Relaxed structures from a DFT study of interstitial Au in GaAlAs2 (P-4m2)

They can include metastable forms and reference structures, such as a clean host or a free molecule. Learned potentials proposed many of the starting structures, and made any amorphous part.

A periodic cell (Al24As48AuGa24, charge +1), relaxed in r2SCAN:
97
Lattice="8.0284 0 -11.3381 4.0142 12.0426 -5.6691 8.0284 4.0142 11.3381" pbc="T T T"
Au 12.032 8.947 -13.436
As 10.007 12.063 -12.765
As 14.069 12.058 -12.756
As 9.793 7.978 -12.746
Ga 12.035 12.027 -11.365
Ga 8.032 4.06 -11.34
Ga 12.05 7.965 -11.139
As 8.025 2.09 -9.873
As 12.05 5.933 -9.882
As 8.02 6.037 -9.881
As 8.015 10.113 -9.859
As 12.041 10.057 -9.874
As 16.061 14.08 -9.896
Al 10.054 2.024 -8.494
Al 6.009 6.016 -8.488
Al 10.029 6.022 -8.479
Al 10.031 10.05 -8.469
Al 14.051 10.05 -8.471
As 6.011 4.028 -7.065
As 10.05 4.019 -7.077
As 6.03 8.034 -7.101
As 10.051 8.034 -7.087
As 14.044 8.035 -7.086
As 6.017 12.07 -7.076
As 10.045 12.065 -7.084
As 14.045 12.064 -7.084
Ga 8.037 4.007 -5.677
Ga 8.036 8.011 -5.691
Ga 12.05 8.053 -5.654
Ga 16.051 12.041 -5.682
Ga 8.041 12.066 -5.679
Ga 12.045 12.066 -5.658
Ga 4.013 4.049 -5.642
Ga 12.047 4.04 -5.646
As 4.026 10.114 -4.373
As 8.037 1.999 -4.268
As 8.046 6.017 -4.265
As 8.104 10.038 -4.303
As 16.039 10.038 -4.264
As 15.98 14.076 -4.306
As 4.017 2.041 -4.233
As 4.018 6.074 -4.214
As 12.041 6.055 -4.235
As 12.059 10.064 -4.235
As 12.034 14.075 -4.237
Al 6.168 10.086 -2.876
Al 17.915 14.104 -2.882
Al 6.037 2.003 -2.85
Al 10.03 2.019 -2.838
Al 6.063 5.997 -2.842
Al 10.031 6.036 -2.831
Al 14.049 6.051 -2.837
Al 18.026 10.014 -2.85
Al 10.06 10.051 -2.82
Al 14.058 10.054 -2.821
Al 14.028 14.07 -2.819
As 2.002 4.009 -1.426
As 6.033 4.002 -1.428
As 10.018 4.033 -1.429
As 14.041 4.049 -1.418
As 6.251 7.975 -1.396
As 10.062 8.043 -1.409
As 14.061 8.049 -1.412
As 10.025 12.061 -1.416
As 14.024 12.064 -1.402
Ga 4.018 3.977 -0.038
Ga 8.029 4.031 0.005
Ga 12.022 4.057 -0.019
Ga 16.047 4.189 -0.026
Ga 12.064 8.05 0.011
Ga 8.037 12.082 0.014
Ga 12.017 12.06 0.013
Ga 8.17 8.08 0.139
Ga 15.921 12.104 0.143
As 4.019 2.013 1.425
As 12.037 6.043 1.425
As 12.043 10.055 1.43
As 12.038 14.07 1.431
As 8.047 6.027 1.453
As 8.039 10.102 1.473
Al 6.02 2.025 2.843
Al 14.027 6.049 2.847
Al 10.041 14.073 2.846
Al 6.043 6.022 2.861
Al 10.052 6.031 2.862
Al 10.054 10.053 2.859
Al 14.022 14.073 2.86
As 10.031 12.063 4.247
As 6.019 4.022 4.268
As 10.038 4.027 4.267
As 10.041 8.046 4.265
Ga 12.046 12.052 5.632
Ga 8.028 4.027 5.678
Ga 12.032 4.057 5.679
Ga 8.023 8.032 5.663
As 8.022 6.036 7.09
Al 10.029 6.027 8.492

A periodic cell (Al24As48AuGa24, charge +1), relaxed in r2SCAN:
97
Lattice="8.0284 0 -11.3381 4.0142 12.0426 -5.6691 8.0284 4.0142 11.3381" pbc="T T T"
Al 10.069 10.079 -14.154
As 14.054 12.061 -12.755
As 10.041 8.087 -12.728
As 10.052 12.076 -12.741
Ga 8.033 0.026 -11.33
Ga 8.055 4.022 -11.322
Ga 8.021 8.046 -11.327
Ga 12.057 8.045 -11.332
Ga 12.058 12.074 -11.327
As 8.036 2.024 -9.901
As 8.029 6.039 -9.919
As 12.053 6.044 -9.91
As 8.027 10.059 -9.921
As 12.037 10.051 -9.931
As 16.067 14.089 -9.927
Al 14.046 10.041 -8.552
Al 6.034 2.034 -8.489
Al 10.041 2.021 -8.498
Al 6.027 6.045 -8.504
Al 10.038 6.025 -8.516
Al 10.034 10.023 -8.524
Al 6.03 10.058 -8.499
As 13.986 12.156 -7.31
As 6.022 4.049 -7.092
As 10.037 4.029 -7.096
As 10.031 8.029 -7.104
As 6.046 8.054 -7.088
As 14.056 8.073 -7.067
As 9.952 12.049 -7.14
As 6.011 12.064 -7.086
Ga 4.023 4.029 -5.668
Ga 12.05 4.034 -5.693
Ga 8.027 4.056 -5.688
Ga 12.021 7.998 -5.68
Ga 4.062 8.052 -5.655
Ga 8.043 8.051 -5.664
Ga 7.995 12.069 -5.657
Ga 11.899 12.154 -5.742
Ga 16.25 12.187 -5.71
Au 14.147 11.025 -5.066
As 4.013 2.026 -4.255
As 8.028 2.061 -4.26
As 4.046 6.042 -4.247
As 12.049 6.016 -4.246
As 8.044 6.05 -4.248
As 11.948 9.973 -4.202
As 4.025 10.062 -4.246
As 8.024 10.063 -4.243
As 12.028 14.09 -4.249
As 16.09 14.113 -4.227
As 16.18 9.883 -4.12
Al 6.02 2.043 -2.852
Al 10.042 2.197 -2.891
Al 2.019 2.023 -2.832
Al 6.048 6.036 -2.832
Al 14.06 5.993 -2.847
Al 10.044 6.069 -2.839
Al 6.022 10.05 -2.825
Al 9.961 10.103 -2.757
Al 14.05 14.019 -2.849
Al 2.128 6.081 -2.743
Al 14.048 9.944 -2.7
As 2.028 4.032 -1.413
As 6.021 4.031 -1.418
As 14.058 4.008 -1.413
As 10.04 4.097 -1.385
As 14.052 7.945 -1.363
As 6.025 8.041 -1.422
As 10.045 8.062 -1.413
As 14.045 12.027 -1.406
As 10.031 12.103 -1.385
Ga 4.027 4.029 0.015
Ga 8.014 4.056 0.004
Ga 12.065 4.061 0.004
Ga 8.031 8.038 -0.008
Ga 12.037 8.026 0.028
Ga 12.043 12.049 0.018
Ga 8.014 12.064 0.014
As 4.02 2.028 1.432
As 8.034 6.052 1.432
As 8.038 10.044 1.41
As 12.048 10.044 1.426
As 12.055 14.056 1.429
As 12.049 6.037 1.45
Al 6.014 2.041 2.841
Al 10.04 6.002 2.84
Al 6.029 6.059 2.839
Al 10.035 9.995 2.817
Al 10.043 14.069 2.821
As 10.037 3.989 4.237
As 6.03 4.051 4.241
As 10.05 8.012 4.248
As 10.121 12.026 4.198
Ga 8.035 3.995 5.658
Ga 12.044 4.029 5.658
Ga 8.059 7.968 5.67
As 8.044 5.986 7.094

A periodic cell (Al12As24AuGa12, charge +1), relaxed in r2SCAN:
49
Lattice="-4.0142 -8.0284 -5.6691 4.0142 -8.0284 5.6691 -8.0284 4.0142 5.6691" pbc="T T T"
Al -5.995 -5.989 -2.782
Al -2.028 -6.004 -2.841
As -1.959 -11.936 -1.472
As -5.99 -7.998 -1.408
As -2.025 -8.004 -1.437
As -5.998 -3.993 -1.383
As -2.024 -4.011 -1.429
Ga 0.004 -12.022 0.004
Ga -8.015 -7.973 -0.031
Ga -3.996 -7.986 0.02
Ga -0.021 -8.015 -0.023
Ga -12.007 -3.992 0.022
Ga -8.013 -3.997 0.014
Ga -3.994 -4.039 0.022
Ga -0.018 -4.003 -0.014
Ga -4.114 -11.899 0.096
As -0.027 -14.021 1.412
As -0.042 -10.015 1.401
As -8.018 -6.001 1.419
As 0.01 -6.009 1.388
As -8.044 -1.994 1.425
As -0.023 -1.997 1.404
As -4 -9.953 1.488
As -3.985 -6.013 1.462
As -4.005 -2.071 1.495
Al 1.946 -10.099 2.767
Al -6.016 -6.003 2.839
Al -10.06 -5.939 2.765
Al -6.021 -10.012 2.867
Al -1.989 -10.037 2.868
Al -1.957 -6.003 2.863
Al -6.056 -1.991 2.855
Al -1.978 -1.969 2.868
As 2.167 -8.106 4.133
As -6.039 -8.003 4.248
As -6.046 -4.001 4.242
As -6.007 -12.015 4.269
As -2.052 -8.029 4.259
As -2.03 -3.981 4.257
As -6.036 0.014 4.255
Au 0.877 -6.089 4.883
Ga -4.054 -8.03 5.674
Ga -4.047 -3.999 5.653
Ga -0.153 -8.16 5.795
As -3.923 -1.967 7.013
As -4.062 -6.01 7.065
As -0.072 -5.981 7.299
Al -5.918 -1.98 8.336
Al -2.15 -5.997 8.567

A periodic cell (Al24As48AuGa24, charge +1), relaxed in r2SCAN:
97
Lattice="8.0284 0 -11.3381 4.0142 12.0426 -5.6691 8.0284 4.0142 11.3381" pbc="T T T"
As 10.036 12.046 -12.75
As 14.058 12.045 -12.753
As 10.015 8.052 -12.748
Ga 12.049 12.066 -11.351
Ga 11.952 8.171 -11.256
As 8.022 1.998 -9.913
As 7.978 6.017 -9.934
As 8.027 10.037 -9.918
As 12.066 10.115 -9.855
As 16.059 14.046 -9.913
As 11.968 6.058 -9.699
Al 6.017 2.004 -8.498
Al 10.017 2.001 -8.492
Al 6.025 10.029 -8.5
Al 10.022 10.03 -8.495
Al 14.093 10.041 -8.47
Al 14.062 14.043 -8.493
Al 9.888 6.019 -8.438
As 6.032 4.01 -7.089
As 10.037 3.996 -7.082
As 6.025 8.029 -7.085
As 10.042 8.041 -7.079
As 14.074 8.042 -7.056
As 6.024 12.031 -7.084
As 10.045 12.025 -7.08
As 14.074 12.047 -7.07
Ga 8.033 3.991 -5.67
Ga 12.046 4.011 -5.657
Ga 12.055 8.027 -5.657
Ga 8.036 8.052 -5.68
Ga 8.033 12.007 -5.685
Ga 12.063 12.035 -5.663
Ga 16.079 12.041 -5.644
As 3.976 2.002 -4.28
As 4.039 6.014 -4.271
As 8.129 6.029 -4.306
As 3.984 10.035 -4.275
As 8.033 2.001 -4.238
As 12.066 6.019 -4.247
As 8.035 10.031 -4.235
As 12.057 10.033 -4.242
As 16.096 10.039 -4.215
As 12.06 14.037 -4.242
As 16.062 14.053 -4.24
Al 6.13 6.014 -2.981
Al 5.977 1.907 -2.912
Al 5.984 10.107 -2.904
Al 2.057 6.022 -2.805
Al 10.079 6.02 -2.823
Al 14.063 6.02 -2.834
Al 10.053 10.037 -2.829
Al 14.067 10.035 -2.828
Al 14.059 14.043 -2.83
Al 10.082 14.051 -2.803
Al 18.058 14.066 -2.832
As 6.183 3.902 -1.524
As 6.116 8.128 -1.462
As 1.963 3.986 -1.415
As 10.083 4.01 -1.421
As 14.056 4.014 -1.431
As 10.063 8.03 -1.422
As 14.034 8.025 -1.426
As 10.049 12.037 -1.413
As 14.04 12.041 -1.421
Au 4.977 5.95 -0.701
Ga 8.098 3.993 0.008
Ga 12.073 4.014 0.01
Ga 16.049 4.017 -0.014
Ga 8.081 8.046 0.016
Ga 12.05 8.026 0.014
Ga 16.014 8.011 0.005
Ga 8.043 12.048 0.002
Ga 12.048 12.037 0.015
Ga 16.031 12.051 0.001
Ga 16.041 16.045 -0.017
Ga 3.862 3.864 0.112
As 8.009 6.017 1.409
As 12.043 6.018 1.428
As 8.042 10.048 1.428
As 12.038 10.032 1.429
As 12.05 14.043 1.431
As 4.038 1.919 1.484
Al 10.027 6.02 2.827
Al 10.04 10.036 2.841
Al 14.029 10.035 2.845
Al 10.04 14.047 2.834
Al 6.05 6.026 2.898
As 10.027 4.012 4.236
As 10.027 8.025 4.241
As 10.032 12.042 4.245
As 6.034 4.008 4.275
Ga 12.04 8.027 5.64
Ga 8.044 4.005 5.685
Ga 8.052 8.036 5.699
Ga 12.036 12.036 5.651
As 8.035 6.015 7.094
Al 10.027 5.996 8.505

A periodic cell (Al12As24AuGa12, charge -1), relaxed in r2SCAN:
49
Lattice="-4.0142 -8.0284 -5.6691 4.0142 -8.0284 5.6691 -8.0284 4.0142 5.6691" pbc="T T T"
Al -2.013 -10.044 -2.82
Al -6.045 -6.022 -2.837
Al -2.032 -6.038 -2.826
As -5.958 -4.005 -1.458
As -2.034 -12.049 -1.425
As -5.969 -8.042 -1.439
As -2.014 -4.026 -1.432
As -2.024 -8.037 -1.276
Ga -0.029 -12.006 -0.02
Ga -7.928 -3.995 -0.024
Ga -3.994 -4.005 0.013
Ga -4.005 -8.025 0.098
Ga 0.01 -8.025 0.059
As -0.086 -13.968 1.396
As -4.034 -10.066 1.44
As 0.011 -10.042 1.419
As -7.946 -6.116 1.405
As 0.019 -6.009 1.429
Au -10.001 -4.033 1.422
As -0.074 -2.133 1.411
As -4.013 -2.005 1.421
As -7.966 -1.888 1.414
As -4.011 -5.986 1.455
Al 2 -10.061 2.83
Al -6.038 -10.034 2.814
Al -1.999 -10.027 2.81
Al -1.984 -5.999 2.827
Al -6.005 -1.981 2.839
Al -2.018 -2.036 2.843
Al -6.004 -6.027 2.861
As -6.004 -12.044 4.153
As -1.987 -8.017 4.208
As 1.98 -8.041 4.198
As -6.047 -4.002 4.243
As -6.01 0.014 4.245
As -6.023 -8.038 4.251
As -2.03 -4.022 4.272
Ga -3.982 -7.983 5.642
Ga -8.038 -0.05 5.645
Ga -3.965 -0.033 5.633
Ga 0.008 -8.04 5.657
Ga 3.959 -8.046 5.653
Ga -4.047 -4.009 5.679
Ga -0.019 -4.037 5.686
As -4.038 -6.008 7.075
As -0.019 -6.049 7.085
As -4.025 -2.01 7.076
Al -2.025 -6.029 8.468
Al -6.015 -1.998 8.503

A periodic cell (Al12As24AuGa12, charge -1), relaxed in r2SCAN:
49
Lattice="-4.0142 -8.0284 -5.6691 4.0142 -8.0284 5.6691 -8.0284 4.0142 5.6691" pbc="T T T"
Al -2.011 -10.085 -2.809
Al -6.072 -6.038 -2.786
Al -2.008 -6.047 -2.838
As -2.013 -12.098 -1.423
As -2.04 -8.061 -1.425
As -6.002 -4.053 -1.387
As -2.004 -4.053 -1.43
As -6.058 -8.082 -1.243
Ga -0.033 -8.078 0.016
Ga -7.987 -4.058 0.045
Ga -3.995 -4.108 0.013
Ga -8.041 -8.077 0.121
Ga -4.005 -8.068 0.069
As 0.053 -13.952 1.392
As -3.971 -10.081 1.438
As -0.025 -10.075 1.411
As -0.016 -6.078 1.409
As 0.077 -2.173 1.386
As -8.027 -2.053 1.438
As -3.972 -6.063 1.459
As -8.026 -6.038 1.477
As -4.07 -2.184 1.455
Au -1.655 -0.05 1.61
Al -5.99 -10.064 2.812
Al -5.988 -6.052 2.84
Al 1.986 -6.069 2.812
Al -1.989 -10.076 2.879
Al -1.978 -6.093 2.884
Al -6.033 -2.091 2.857
Al -2.04 -2.098 2.878
As 2.051 -8.08 4.148
As -5.907 -12.081 4.202
As -5.962 -8.065 4.222
As -5.974 -0.067 4.238
As -1.906 -8.09 4.294
As -6.039 -4.076 4.287
As -2.014 -4.083 4.279
Ga -7.903 -12.062 5.544
Ga -7.99 -8.011 5.617
Ga -7.995 -0.103 5.62
Ga -3.944 -8.092 5.66
Ga -4.024 -4.085 5.703
Ga -0.009 -4.035 5.684
Ga 0.159 -8.096 5.807
As -4.026 -6.1 7.093
As -0.065 -5.986 7.11
As -4.025 -2.091 7.131
Al -6.037 -6.08 8.464
Al -2.03 -6.078 8.508

A periodic cell (Al12As24AuGa12, charge -1), relaxed in r2SCAN:
49
Lattice="-4.0142 -8.0284 -5.6691 4.0142 -8.0284 5.6691 -8.0284 4.0142 5.6691" pbc="T T T"
Au -4.083 -8.028 -2.856
Al -2.094 -6.114 -2.901
Al -2.139 -9.921 -2.843
Al -5.933 -6.109 -2.834
As -2.03 -11.95 -1.469
As -2.051 -4.098 -1.521
As -5.991 -4.051 -1.445
As -1.865 -8.002 -1.254
As -6.249 -8.036 -1.21
Ga -3.974 -12.055 0.027
Ga -4.043 -8.013 0.029
Ga -8.007 -4.027 -0.028
Ga -3.983 -4.002 -0.02
Ga -0.019 -0.019 0.001
As -0.001 -13.857 1.19
As -0.015 -2.226 1.207
As -4.004 -10.041 1.439
As 0.038 -10.035 1.442
As -4.007 -5.982 1.426
As -8.037 -2.035 1.416
As -3.971 -2.021 1.428
As -8.106 -5.954 1.489
As 0.023 -6.011 1.459
Al -1.989 -10.05 2.838
Al -6.011 -10.042 2.842
Al -6.021 -5.975 2.805
Al -2.004 -6.005 2.849
Al -5.995 -2.035 2.807
Al -1.925 -1.931 2.838
Al 1.994 -6.008 2.903
As -6.017 -12.05 4.239
As -5.97 -7.985 4.171
As -2.004 -8.034 4.245
As -1.954 -3.982 4.244
As -6.026 -0.042 4.204
As 1.976 -8.048 4.251
As -5.979 -4.008 4.267
Ga -8.003 -7.839 5.509
Ga -8.069 -0.196 5.502
Ga -4.011 -8.044 5.673
Ga -0.006 -8.044 5.693
Ga -3.965 -4.008 5.667
Ga -7.89 -4.002 5.799
Ga -4.204 0.004 5.862
As -3.985 -6.027 7.083
As 0.044 -6.042 7.112
As -4.051 -2.058 7.169
Al -5.99 -6.045 8.508
Al -1.978 -6.031 8.506

A periodic cell (Al12As24AuGa12, charge +2, net moment 1 μB), relaxed in HSE06:
49
Lattice="-4.0142 -8.0284 -5.6691 4.0142 -8.0284 5.6691 -8.0284 4.0142 5.6691" pbc="T T T"
Al -5.964 -6.077 -2.806
As -1.928 -4.1 -1.458
As -2.01 -12.047 -1.422
As -5.991 -8.057 -1.383
As -1.997 -8.035 -1.423
As -6.031 -4.059 -1.427
Au -3.015 -1.934 -0.493
Ga -3.978 -12.039 0.029
Ga -3.978 -8.094 0.006
Ga -8 -8.05 0.013
Ga -4.071 -4.259 -0.004
Ga -8.019 -4.068 0.005
Ga -11.975 -4.02 0.007
As -0.016 -14.054 1.39
As 0.022 -10.065 1.392
As -8.026 -6.052 1.433
As -0.027 -6.049 1.392
As -8.059 -2.032 1.378
As 0.005 -2.019 1.42
As -3.975 -10.061 1.468
As -4.003 -6.133 1.498
As -4.049 -2.241 1.722
Al -6.007 -10.056 2.838
Al -1.945 -10.069 2.839
Al -10.03 -6.027 2.834
Al -1.979 -6.008 2.848
Al -10.068 -2.082 2.754
Al -6.045 -6.04 2.855
Al -1.927 -2.054 2.926
Al -6.171 -2.015 2.892
As 2.149 -7.952 4.138
As -5.985 -12.059 4.245
As -6.017 -8.055 4.236
As -2.034 -8.037 4.215
As -1.972 -4.061 4.312
As -6.015 -4.038 4.256
As -5.99 -0.01 4.265
Ga -8.019 -8.043 5.634
Ga -0.048 -7.731 5.563
Ga -4.026 -8.042 5.65
Ga -8.02 -4.043 5.653
Ga -4.01 -4.011 5.67
Ga -7.979 -0.017 5.681
As -3.948 -6.045 7.052
As -3.997 -2.023 7.096
As 0.035 -5.989 7.182
Al -5.959 -6.035 8.371
Al -6.049 -1.91 8.401
Al -2.011 -6.039 8.532

A periodic cell (Al12As24AuGa12, charge +1), relaxed in HSE06:
49
Lattice="-4.0142 -8.0284 -5.6691 4.0142 -8.0284 5.6691 -8.0284 4.0142 5.6691" pbc="T T T"
Al -5.996 -6.046 -2.831
As -1.989 -12.14 -1.459
As -2.092 -8.113 -1.507
As -6.01 -8.052 -1.427
As -2.012 -4.156 -1.365
As -6.014 -4.043 -1.422
Ga -0.147 -7.965 -0.118
Ga -3.955 -12.079 0.009
Ga -4.026 -8.07 0.006
Ga -8.001 -8.049 -0.002
Ga -4.032 -4.051 0.023
Ga -7.998 -4.046 0.02
Ga 0.007 -4.041 0.014
As 0.008 -14.104 1.417
As -4.002 -10.07 1.422
As -8.015 -6.061 1.41
As -4.011 -6.066 1.413
As -0.002 -6.059 1.404
As -8.005 -2.037 1.417
As -3.987 -2.028 1.416
As 0.011 -2.044 1.415
As -0.098 -10.169 1.468
Al -10.02 -6.127 2.804
Al -2.007 -6.073 2.811
Al -6.013 -6.046 2.803
Al -10.025 -2.065 2.8
Al -1.987 -2.011 2.825
Al -5.994 -1.866 2.788
Al -5.988 -10.015 2.854
Al -2.065 -10.024 2.913
Al 2.007 -10.191 2.97
As -6.003 -3.942 4.047
As 2.025 -8.107 4.247
As -1.902 -4.053 4.185
As -5.998 -11.993 4.29
As -6.006 -8.01 4.27
As -1.978 -8.025 4.277
As -6.008 0.043 4.277
Ga -3.81 -3.948 5.629
Ga -8.036 -8.113 5.653
Ga -3.989 -8.072 5.676
Ga 0.038 -8.054 5.682
Ga -8.02 3.972 5.679
Au -5.998 -5.026 6.335
As 0.036 -6.044 7.093
As -3.97 -2.006 7.102
As -3.885 -6.147 7.199
Al -6.008 -2.11 8.475
Al -1.886 -5.957 8.596

A periodic cell (Al12As24AuGa12, net moment 1 μB), relaxed in HSE06:
49
Lattice="-4.0142 -8.0284 -5.6691 4.0142 -8.0284 5.6691 -8.0284 4.0142 5.6691" pbc="T T T"
Al -6.004 -6.076 -2.86
Al -2.057 -9.981 -2.843
Au -4.011 -8.053 -2.763
As -2.023 -12.006 -1.466
As -2.048 -4.082 -1.5
As -6.013 -4.049 -1.462
As -6.209 -8.047 -1.305
As -1.838 -8.025 -1.285
Ga -4.023 -8.033 0.032
Ga -8.022 -4.034 -0.047
Ga -4.013 -4.022 -0.035
As -0.009 -13.957 1.252
As -0.012 -2.148 1.259
As -4.008 -10.061 1.41
As 0.029 -10.065 1.438
As -8.068 -5.989 1.439
As -4.012 -6.005 1.406
As 0.022 -6.022 1.445
As -8.029 -2.043 1.391
As -4.003 -2.032 1.392
Al -2.004 -10.055 2.82
Al -6.013 -10.05 2.814
Al -6.02 -6.017 2.8
Al -2.01 -6.033 2.825
Al -10.059 -2.08 2.783
Al -6.01 -2.043 2.796
Al -1.992 -1.991 2.812
Al 2.008 -6.027 2.865
As -6.014 -12.063 4.2
As 1.976 -8.06 4.215
As -5.987 -8.022 4.184
As -2.011 -8.047 4.223
As -5.977 -4.029 4.232
As -1.971 -4.015 4.217
As -6.039 -0.039 4.192
Ga -8.012 -7.904 5.538
Ga -8.066 -0.164 5.531
Ga -3.972 -4.029 5.641
Ga -4.01 -8.054 5.655
Ga -0.011 -8.056 5.655
Ga 0.018 -4.038 5.661
Ga -7.847 -4.027 5.797
Ga -4.194 -0.016 5.805
As 0.012 -6.052 7.067
As -3.998 -6.04 7.06
As -4.036 -2.062 7.12
Al -5.99 -6.058 8.49
Al -1.995 -6.042 8.473
Ga -4.027 -4.04 11.266

A periodic cell (Al12As24AuGa12, charge -1), relaxed in HSE06:
49
Lattice="-4.0142 -8.0284 -5.6691 4.0142 -8.0284 5.6691 -8.0284 4.0142 5.6691" pbc="T T T"
Al -2.016 -10.015 -2.835
Al -6.034 -6.004 -2.827
Al -2.026 -6.015 -2.812
As -2.009 -11.984 -1.368
As -6.067 -8.011 -1.434
As -2.036 -8.026 -1.415
As -6.047 -3.99 -1.437
As -2.021 -3.995 -1.423
Ga -8.069 -7.954 -0.005
Ga -4.05 -8.005 -0.034
Ga -0.016 -8.011 0.001
Ga -8.043 -3.966 0.011
Ga -4.034 -4.005 -0.03
Ga -0.012 -4.01 0.013
Ga -3.981 -11.97 0.056
As -0.01 -14.025 1.428
As -0.003 -10.023 1.418
As -8.074 -5.969 1.381
As -4.05 -6.004 1.364
As -0.053 -6.016 1.439
As -4.021 -2.015 1.427
As 0.006 -1.972 1.398
As -4.032 -9.965 1.459
As -8.04 -2.014 1.464
Al -2.001 -10.016 2.832
Al -6.081 -6.006 2.794
Al -6.025 -2.017 2.848
Al -1.999 -1.962 2.812
Al -6.034 -9.979 2.877
Al 1.985 -10.012 2.854
Al -2.086 -6.004 2.872
Al 1.921 -5.957 2.902
As -6.013 -12.009 4.238
As -6.098 -3.996 4.221
As -1.869 -3.918 4.208
As -6.04 -0.003 4.243
As -5.979 -8.008 4.284
As -1.986 -8.045 4.263
As 2.004 -8 4.254
Ga -4.062 -5.492 4.589
Ga -8.013 -12.007 5.658
Ga -3.991 -8.061 5.723
Ga -7.995 -8.012 5.663
Ga 0.007 -8.028 5.688
Au -3.498 -3.675 6.201
As -0.003 -6 7.091
As -4.014 -6.072 7.199
As -4.068 -1.633 7.351
Al -1.993 -6.015 8.534

A periodic cell (Al12As24AuGa12, charge +3), relaxed in HSE06:
49
Lattice="-4.0142 -8.0284 -5.6691 4.0142 -8.0284 5.6691 -8.0284 4.0142 5.6691" pbc="T T T"
Al -5.974 -6.077 -2.816
As -1.922 -4.12 -1.456
As -2.011 -12.047 -1.412
As -5.989 -8.046 -1.371
As -2.001 -8.031 -1.421
As -6.031 -4.062 -1.433
Au -2.983 -1.977 -0.478
Ga -3.976 -12.037 0.031
Ga -7.997 -8.053 0.013
Ga -3.976 -8.08 0.005
Ga -4.067 -4.279 -0.036
Ga -8.019 -4.068 -0.012
Ga -11.974 -4.018 0.004
As -0.025 -14.053 1.391
As 0.015 -10.064 1.39
As -8.032 -6.046 1.428
As -0.025 -6.048 1.4
As -8.048 -2.036 1.372
As 0.002 -2.021 1.424
As -3.978 -10.053 1.471
As -4.007 -6.116 1.519
As -4.037 -2.2 1.722
Al -10.065 -2.093 2.722
Al -6.003 -10.054 2.841
Al -1.948 -10.064 2.834
Al -10.031 -6.029 2.825
Al -6.057 -6.04 2.849
Al -1.974 -6.007 2.852
Al -6.173 -2.019 2.887
Al -1.918 -2.049 2.937
As -5.993 -12.065 4.247
As -6.017 -8.052 4.241
As -2.027 -8.04 4.223
As 2.128 -7.946 4.169
As -1.974 -4.067 4.325
As -6.014 -4.048 4.265
As -5.981 -0.01 4.269
Ga -8.016 -8.044 5.628
Ga -4.023 -8.041 5.64
Ga -0.036 -7.736 5.554
Ga -8.023 -4.032 5.647
Ga -4.011 -4.008 5.67
Ga -7.969 -0.021 5.677
As -3.961 -6.052 7.062
As -3.993 -2.028 7.104
As 0.022 -6.001 7.187
Al -5.976 -6.02 8.364
Al -6.045 -1.901 8.392
Al -2.018 -6.038 8.526

A periodic cell (Al12As24AuGa12, charge +2, net moment 1 μB), relaxed in DD-RSH-CAM:
49
Lattice="-4.0142 -8.0284 -5.6691 4.0142 -8.0284 5.6691 -8.0284 4.0142 5.6691" pbc="T T T"
Al -5.963 -6.076 -2.803
As -1.931 -4.104 -1.47
As -2.009 -12.044 -1.425
As -5.989 -8.058 -1.389
As -1.999 -8.037 -1.429
As -6.026 -4.056 -1.43
Au -3.009 -1.935 -0.495
Ga -3.978 -12.04 0.03
Ga -3.978 -8.097 0.007
Ga -8 -8.048 0.01
Ga -4.067 -4.26 0.003
Ga -8.016 -4.07 0.004
Ga -11.982 -4.019 0.002
As -0.017 -14.057 1.397
As 0.025 -10.064 1.399
As -8.027 -6.054 1.441
As -0.028 -6.05 1.399
As -8.059 -2.031 1.379
As 0.001 -2.018 1.423
As -3.976 -10.064 1.477
As -4.004 -6.138 1.507
As -4.055 -2.231 1.72
Al -6.009 -10.056 2.839
Al -1.943 -10.069 2.839
Al -10.033 -6.028 2.832
Al -1.98 -6.01 2.85
Al -10.066 -2.086 2.752
Al -6.045 -6.039 2.856
Al -1.933 -2.053 2.922
Al -6.172 -2.014 2.89
As 2.142 -7.947 4.124
As -5.985 -12.058 4.243
As -6.019 -8.055 4.231
As -2.027 -8.04 4.213
As -1.972 -4.06 4.305
As -6.015 -4.037 4.252
As -5.994 -0.01 4.261
Ga -8.019 -8.045 5.636
Ga -4.024 -8.042 5.646
Ga -0.042 -7.73 5.57
Ga -8.021 -4.042 5.653
Ga -4.009 -4.011 5.668
Ga -7.986 -0.018 5.679
As -3.943 -6.047 7.055
As -3.996 -2.021 7.098
As 0.035 -5.985 7.195
Al -5.953 -6.037 8.37
Al -6.048 -1.905 8.4
Al -2.011 -6.038 8.536

A periodic cell (Al12As24AuGa12, charge +1), relaxed in DD-RSH-CAM:
49
Lattice="-4.0142 -8.0284 -5.6691 4.0142 -8.0284 5.6691 -8.0284 4.0142 5.6691" pbc="T T T"
Al -5.997 -6.046 -2.831
As -1.986 -12.14 -1.464
As -2.1 -8.113 -1.518
As -6.01 -8.051 -1.431
As -2.011 -4.162 -1.366
As -6.016 -4.043 -1.428
Ga -0.154 -7.972 -0.122
Ga -3.953 -12.077 0.007
Ga -8.002 -8.05 -0.002
Ga -4.027 -8.071 0.008
Ga -7.997 -4.048 0.023
Ga -4.035 -4.05 0.023
Ga 0.008 -4.046 0.017
As 0.007 -14.104 1.422
As -4.006 -10.071 1.43
As -8.014 -6.065 1.419
As -4.011 -6.064 1.417
As 0 -6.069 1.41
As -8.005 -2.034 1.418
As -3.986 -2.029 1.423
As 0.011 -2.042 1.416
As -0.102 -10.163 1.477
Al -10.022 -6.129 2.802
Al -2.007 -6.074 2.809
Al -6.011 -6.041 2.807
Al -10.024 -2.065 2.796
Al -1.984 -2.009 2.824
Al -5.995 -1.866 2.788
Al -5.992 -10.012 2.855
Al -2.069 -10.023 2.915
Al 2.006 -10.198 2.971
As -6.001 -3.938 4.051
As 2.023 -8.11 4.236
As -1.895 -4.053 4.173
As -5.995 -11.99 4.286
As -6.008 -8.005 4.266
As -1.977 -8.024 4.273
As -6.01 0.043 4.274
Ga -3.804 -3.953 5.623
Ga -8.036 -8.11 5.656
Ga -3.989 -8.064 5.678
Ga 0.04 -8.056 5.682
Ga -8.021 3.974 5.675
Au -5.998 -5.026 6.338
As 0.037 -6.043 7.095
As -3.971 -2.011 7.103
As -3.881 -6.139 7.209
Al -6.007 -2.109 8.475
Al -1.88 -5.957 8.598
